Relaxed structures: Hg0.375Cd0.625S0.4375Te0.5625/Zn0.1875Cd0.8125Se0.8125Te0.1875 on Hg0.4375Zn0.5625Te(001)

Each layer is strained to the substrate's lattice, and an alloy is one quasirandom cell.

Bulk Hg0.375Cd0.625S0.4375Te0.5625, strained in its (001) plane (10 Cd, 6 Hg, 7 S and 9 Te atoms), relaxed in r2SCAN+rVV10:
32
Lattice="8.8869 0 0 0 8.8869 0 0 0 12.3105" pbc="T T T"
Hg 0.035 0.132 0.534
Cd 4.447 0.204 0.537
Cd 8.724 4.264 0.724
Cd 4.615 4.267 0.756
Te 6.684 0.058 2.241
S 6.688 4.324 2.248
Te 2.206 4.363 2.244
Te 2.233 0.113 2.275
Hg 6.65 6.494 3.643
Cd 2.242 6.671 3.822
Hg 6.777 2.315 3.91
Cd 2.004 2.256 4.089
Te 8.835 6.651 5.448
Te 4.455 2.299 5.467
S 8.803 2.289 5.519
Te 4.501 6.574 5.486
Hg 4.599 0.013 7.03
Hg 8.776 0.143 6.97
Hg 8.863 4.373 7.08
Cd 4.459 4.4 7.297
S 6.7 0.096 8.538
S 2.195 4.331 8.511
S 6.692 4.381 8.548
Te 2.216 0.059 8.555
Cd 6.674 6.694 9.69
Cd 2.215 6.462 9.878
Cd 6.679 2.233 9.989
Cd 2.216 2.38 10.176
S 4.5 2.306 11.409
S 8.839 2.288 11.415
Te 4.502 6.62 11.48
Te 8.826 6.591 11.46

Bulk Zn0.1875Cd0.8125Se0.8125Te0.1875, strained in its (001) plane (13 Cd, 13 Se, 3 Te and 3 Zn atoms), relaxed in r2SCAN+rVV10:
32
Lattice="8.8869 0 0 0 8.8869 0 0 0 11.6675" pbc="T T T"
Cd 4.35 8.883 0.613
Zn 0.085 0.002 0.683
Zn 0.024 4.444 0.739
Cd 4.436 4.451 0.73
Se 2.12 4.461 2.048
Se 6.778 4.465 2.037
Se 2.118 8.861 2.086
Te 6.749 8.865 2.097
Cd 2.242 2.245 3.494
Cd 6.625 2.333 3.608
Cd 2.162 6.625 3.584
Cd 6.717 6.549 3.694
Se 4.406 6.628 5.04
Se 4.4 2.267 5.053
Te 0.03 2.342 5.199
Se 0.033 6.507 5.195
Cd 4.352 8.885 6.47
Cd 4.426 4.457 6.601
Cd 0.09 8.778 6.568
Zn 0.011 4.522 6.671
Se 2.11 4.468 7.985
Se 6.773 4.468 7.978
Se 2.241 8.881 8.093
Te 6.645 8.88 8.085
Cd 2.148 2.272 9.493
Cd 2.157 6.631 9.52
Cd 6.752 2.348 9.597
Cd 6.743 6.553 9.629
Se 4.418 2.27 10.899
Se 4.417 6.621 10.905
Se 0.043 2.25 11.139
Se 0.043 6.641 11.145

A superlattice of the two layers (34 Cd, 9 Hg, 9 S, 19 Se, 20 Te and 5 Zn atoms), relaxed in r2SCAN:
96
Lattice="8.8869 0 0 0 8.8869 0 0 0 36.0108" pbc="T T T"
Cd 4.458 0.021 0.538
Cd 4.541 4.43 0.742
Hg 0.026 8.796 0.706
Cd 8.775 4.583 0.857
S 6.642 4.421 2.235
Te 2.281 0.016 2.339
Te 6.637 8.853 2.309
Te 2.235 4.454 2.359
Hg 6.773 2.339 3.82
Hg 6.579 6.457 3.797
Cd 2.262 6.686 4.023
Cd 2.002 2.226 4.051
Te 4.464 2.327 5.427
S 8.791 2.284 5.474
Te 8.805 6.657 5.534
Te 4.502 6.598 5.657
Hg 8.784 0.189 7.005
Hg 4.602 0.115 7.071
Hg 8.864 4.333 7.088
Cd 4.456 4.348 7.343
S 2.192 4.315 8.53
Te 2.218 0.074 8.586
S 6.703 0.106 8.558
S 6.694 4.358 8.56
Cd 6.655 6.686 9.676
Cd 2.234 6.455 9.885
Cd 6.662 2.229 10.006
Cd 2.235 2.389 10.21
S 4.511 2.308 11.443
S 8.832 2.296 11.383
Te 8.818 6.574 11.426
Te 4.514 6.608 11.496
Hg 0.048 0.129 12.762
Cd 4.451 0.194 12.868
Cd 8.654 4.25 13.005
Cd 4.671 4.264 13.109
Te 2.2 0.114 14.534
Te 6.732 0.067 14.506
Te 2.174 4.328 14.45
S 6.716 4.3 14.629
Hg 6.807 6.537 15.955
Cd 2.122 6.628 15.993
Hg 6.841 2.221 16.282
Cd 2.001 2.278 16.326
Te 4.456 6.629 17.521
Te 4.435 2.238 17.709
Te 0.012 6.64 17.819
S 0.001 2.246 17.923
Zn 0.056 0.168 19.118
Zn 8.884 4.289 19.18
Cd 4.358 8.805 19.234
Cd 4.476 4.507 19.296
Se 2.093 4.44 20.513
Se 6.815 4.44 20.573
Se 2.062 8.871 20.584
Te 6.789 8.877 20.636
Cd 2.235 2.25 21.991
Cd 2.11 6.608 22.045
Cd 6.611 2.327 22.154
Cd 6.75 6.546 22.193
Se 4.393 6.622 23.468
Se 4.38 2.265 23.558
Te 0.035 2.352 23.706
Se 0.038 6.511 23.708
Cd 4.346 8.858 24.929
Cd 4.426 4.478 25.065
Cd 0.084 8.789 25.058
Zn 0.007 4.531 25.168
Se 2.115 4.476 26.446
Se 6.766 4.475 26.449
Se 2.245 8.878 26.559
Te 6.631 8.873 26.555
Cd 2.143 2.277 27.933
Cd 2.151 6.631 27.974
Cd 6.76 2.346 28.053
Cd 6.754 6.555 28.102
Se 4.412 2.29 29.324
Se 4.411 6.608 29.346
Se 0.054 2.255 29.587
Se 0.056 6.64 29.604
Cd 4.325 0.006 30.659
Zn 0.108 0.005 30.797
Cd 4.414 4.449 30.845
Zn 0.048 4.443 30.862
Se 6.776 4.467 32.112
Te 6.727 8.876 32.123
Se 2.124 4.459 32.196
Se 2.139 8.871 32.191
Cd 2.25 2.231 33.635
Cd 6.617 2.318 33.642
Cd 2.2 6.648 33.703
Cd 6.677 6.58 33.714
Se 4.438 2.281 35.149
Se 4.443 6.613 35.175
Se 8.881 6.616 35.191
Te 8.875 2.289 35.258
